Relaxed structures from a DFT study of the etch step HBr(g) → Br (on 1 Ga) + H (on 1 N) (HBr splitting its H-Br bond, starting over Ga and N) on bare GaN(10-10)

They can include metastable forms, forms that only their symmetry keeps from distorting, and reference structures, such as a clean host or a free molecule. Many lattices were held, and may come from another functional. Learned potentials proposed many of the starting structures, and made any amorphous part.

A slab (1 Br, 48 Ga, 1 H and 48 N atoms), relaxed in r2SCAN+rVV10 with the first 48 atoms held:
98
Lattice="10.8451 0 0 -4.9375 9.0948 0 0 0 25" pbc="T T F"
N 8.517 0.959 6
N 0.464 2.475 6
N 3.256 3.991 6
N 6.048 5.507 6
N -2.005 7.022 6
N 0.787 8.538 6
Ga 1.319 0.9 6.248
Ga 4.111 2.416 6.248
Ga 6.903 3.932 6.249
Ga -1.15 5.448 6.248
Ga 1.642 6.963 6.248
Ga 4.434 8.479 6.248
Ga 6.825 0.746 6.797
Ga -1.228 2.262 6.797
Ga 1.564 3.777 6.797
Ga 4.356 5.293 6.797
Ga -3.697 6.809 6.797
Ga -0.904 8.325 6.797
N 3.105 0.939 6.881
N 5.897 2.455 6.882
N -2.155 3.97 6.882
N 0.637 5.486 6.881
N 3.429 7.002 6.881
N -4.624 8.518 6.881
N 7.118 0.207 8.729
N -0.935 1.723 8.729
N 1.857 3.238 8.729
N 4.649 4.754 8.729
N -3.404 6.27 8.729
N -0.612 7.786 8.729
Ga -0.011 0.02 8.779
Ga 2.781 1.536 8.779
Ga 5.574 3.052 8.779
Ga -2.48 4.567 8.779
Ga 0.313 6.083 8.779
Ga 3.105 7.599 8.779
N 1.699 0.199 9.649
Ga 8.215 1.515 9.622
N 4.491 1.715 9.649
Ga 0.163 3.03 9.622
N 7.283 3.232 9.65
Ga 2.955 4.546 9.622
N -0.77 4.747 9.649
Ga 5.747 6.062 9.622
N 2.023 6.262 9.649
Ga -2.306 7.577 9.622
N 4.815 7.778 9.649
Ga 0.486 9.093 9.622
Ga 1.396 0.752 11.508
N 8.508 0.96 11.484
Ga 4.183 2.282 11.498
N 0.465 2.471 11.483
Ga 6.984 3.786 11.508
N 3.254 3.995 11.484
Ga -1.079 5.309 11.511
N 6.051 5.504 11.483
Ga 1.716 6.826 11.511
N -2.001 7.031 11.485
Ga 4.512 8.343 11.511
N 0.787 8.539 11.475
Ga 1.535 3.822 12.347
Ga 4.335 5.341 12.347
Ga 6.798 0.759 12.382
N 3.102 0.97 12.405
Ga 9.595 2.292 12.356
N 5.873 2.474 12.405
N 8.671 3.997 12.412
N 0.614 5.519 12.405
Ga -3.71 6.844 12.356
N 3.413 7.038 12.404
Ga -0.901 8.355 12.384
N -4.637 8.548 12.413
N 7.102 0.196 14.247
N 1.868 3.212 14.246
N 4.665 4.73 14.246
Ga 2.754 1.49 14.276
N 9.918 1.702 14.256
Ga 5.626 3.048 14.275
Ga 0.311 6.071 14.343
N -3.391 6.252 14.256
Ga 3.115 7.594 14.343
N -0.594 7.793 14.251
Ga 8.377 4.541 14.352
Ga -4.933 9.09 14.352
Ga 8.126 1.647 14.899
Ga 0.075 3.183 14.888
Ga 2.867 4.706 14.857
Ga 5.665 6.218 14.888
Ga -2.369 7.725 14.9
N 4.49 1.716 15.102
N -0.777 4.758 15.147
N 2.019 6.27 15.105
N 4.809 7.79 15.147
Ga 5.424 0.001 15.199
N 1.702 0.211 15.154
N 7.272 3.234 15.154
H 4.359 1.96 16.085
Br 0.724 8.699 17.469

A slab (1 Br, 48 Ga, 1 H and 48 N atoms), relaxed in r2SCAN+rVV10 with the first 48 atoms held:
98
Lattice="10.8451 0 0 -4.9375 9.0948 0 0 0 25" pbc="T T F"
N 8.517 0.959 6
N 0.464 2.475 6
N 3.256 3.991 6
N 6.048 5.507 6
N -2.005 7.022 6
N 0.787 8.538 6
Ga 1.319 0.9 6.248
Ga 4.111 2.416 6.248
Ga 6.903 3.932 6.249
Ga -1.15 5.448 6.248
Ga 1.642 6.963 6.248
Ga 4.434 8.479 6.248
Ga 6.825 0.746 6.797
Ga -1.228 2.262 6.797
Ga 1.564 3.777 6.797
Ga 4.356 5.293 6.797
Ga -3.697 6.809 6.797
Ga -0.904 8.325 6.797
N 3.105 0.939 6.881
N 5.897 2.455 6.882
N -2.155 3.97 6.882
N 0.637 5.486 6.881
N 3.429 7.002 6.881
N -4.624 8.518 6.881
N 7.118 0.207 8.729
N -0.935 1.723 8.729
N 1.857 3.238 8.729
N 4.649 4.754 8.729
N -3.404 6.27 8.729
N -0.612 7.786 8.729
Ga -0.011 0.02 8.779
Ga 2.781 1.536 8.779
Ga 5.574 3.052 8.779
Ga -2.48 4.567 8.779
Ga 0.313 6.083 8.779
Ga 3.105 7.599 8.779
N 1.699 0.199 9.649
Ga 8.215 1.515 9.622
N 4.491 1.715 9.649
Ga 0.163 3.03 9.622
N 7.283 3.232 9.65
Ga 2.955 4.546 9.622
N -0.77 4.747 9.649
Ga 5.747 6.062 9.622
N 2.023 6.262 9.649
Ga -2.306 7.577 9.622
N 4.815 7.778 9.649
Ga 0.486 9.093 9.622
Ga 1.392 0.76 11.498
N 8.515 0.952 11.483
Ga 4.188 2.271 11.509
N 0.462 2.475 11.483
Ga 6.972 3.79 11.511
N 3.258 3.988 11.483
Ga -1.076 5.304 11.511
N 6.05 5.512 11.484
Ga 1.716 6.829 11.511
N -2.006 7.018 11.474
Ga 4.512 8.33 11.508
N 0.776 8.538 11.485
Ga 9.59 2.298 12.345
Ga 1.542 3.823 12.345
Ga 6.801 0.774 12.358
N 3.081 0.953 12.404
N 5.876 2.479 12.412
N 8.667 3.996 12.404
Ga 4.343 5.328 12.357
N 0.621 5.52 12.404
Ga -3.693 6.834 12.382
N 3.414 7.03 12.412
Ga -0.933 8.332 12.383
N -4.627 8.544 12.405
N 9.919 1.686 14.244
N 1.872 3.206 14.243
N -3.389 6.27 14.247
N -0.629 7.767 14.25
N 7.124 0.179 14.257
Ga 2.83 1.521 14.274
Ga 8.362 4.55 14.341
N 4.66 4.728 14.256
Ga 0.322 6.07 14.343
Ga 5.868 9.057 14.275
Ga 5.582 3.016 14.351
Ga 3.117 7.565 14.351
Ga 0.073 3.182 14.849
Ga 5.332 0.124 14.9
Ga 8.128 1.661 14.888
Ga 2.872 4.692 14.887
Ga 5.682 6.199 14.902
N 1.697 0.189 15.103
N 7.275 3.236 15.144
N -0.775 4.745 15.103
N 2.015 6.264 15.146
N 4.476 1.711 15.153
Ga -2.309 7.567 15.2
N 4.815 7.779 15.154
H 1.564 0.436 16.085
Br -2.096 7.15 17.467

A slab (1 Br, 48 Ga, 1 H and 48 N atoms), relaxed in r2SCAN+rVV10 with the first 48 atoms held:
98
Lattice="10.8451 0 0 -4.9375 9.0948 0 0 0 25" pbc="T T F"
N 8.517 0.959 6
N 0.464 2.475 6
N 3.256 3.991 6
N 6.048 5.507 6
N -2.005 7.022 6
N 0.787 8.538 6
Ga 1.319 0.9 6.248
Ga 4.111 2.416 6.248
Ga 6.903 3.932 6.249
Ga -1.15 5.448 6.248
Ga 1.642 6.963 6.248
Ga 4.434 8.479 6.248
Ga 6.825 0.746 6.797
Ga -1.228 2.262 6.797
Ga 1.564 3.777 6.797
Ga 4.356 5.293 6.797
Ga -3.697 6.809 6.797
Ga -0.904 8.325 6.797
N 3.105 0.939 6.881
N 5.897 2.455 6.882
N -2.155 3.97 6.882
N 0.637 5.486 6.881
N 3.429 7.002 6.881
N -4.624 8.518 6.881
N 7.118 0.207 8.729
N -0.935 1.723 8.729
N 1.857 3.238 8.729
N 4.649 4.754 8.729
N -3.404 6.27 8.729
N -0.612 7.786 8.729
Ga -0.011 0.02 8.779
Ga 2.781 1.536 8.779
Ga 5.574 3.052 8.779
Ga -2.48 4.567 8.779
Ga 0.313 6.083 8.779
Ga 3.105 7.599 8.779
N 1.699 0.199 9.649
Ga 8.215 1.515 9.622
N 4.491 1.715 9.649
Ga 0.163 3.03 9.622
N 7.283 3.232 9.65
Ga 2.955 4.546 9.622
N -0.77 4.747 9.649
Ga 5.747 6.062 9.622
N 2.023 6.262 9.649
Ga -2.306 7.577 9.622
N 4.815 7.778 9.649
Ga 0.486 9.093 9.622
Ga 1.399 0.749 11.509
N 8.511 0.954 11.482
Ga 4.195 2.273 11.511
N 0.465 2.473 11.482
Ga 6.979 3.794 11.511
N 3.265 3.994 11.482
Ga -1.077 5.318 11.5
N 6.061 5.514 11.486
Ga 1.716 6.828 11.51
N -2.004 7.023 11.477
Ga 4.511 8.33 11.51
N 0.775 8.533 11.486
Ga 9.597 2.286 12.339
Ga 1.557 3.807 12.339
Ga 6.798 0.771 12.358
N 3.093 0.97 12.393
N 5.89 2.485 12.412
N -2.155 4.001 12.418
Ga 4.352 5.333 12.357
N 0.613 5.503 12.417
Ga -3.695 6.854 12.392
N 3.407 7.026 12.412
Ga -0.942 8.35 12.392
N 6.202 8.544 12.394
N 9.908 1.682 14.236
N 1.888 3.217 14.236
N 7.123 0.175 14.257
Ga 2.804 1.471 14.324
Ga 8.314 4.551 14.294
N 4.671 4.731 14.255
Ga 0.353 6.114 14.292
N -3.375 6.275 14.256
N -0.632 7.762 14.256
Ga -4.909 9.057 14.327
Ga 5.585 3.015 14.352
Ga 3.124 7.567 14.352
Ga 5.328 0.125 14.903
Ga 8.122 1.65 14.888
Ga 0.144 3.059 14.87
Ga 2.889 4.696 14.887
Ga 5.691 6.209 14.903
N 1.682 0.23 15.128
N 4.488 1.715 15.141
N -0.746 4.7 15.12
N 4.813 7.779 15.141
N 7.288 3.238 15.156
N 2.012 6.26 15.157
Ga -2.368 7.692 15.217
H -0.903 4.992 16.092
Br -1.932 6.879 17.393
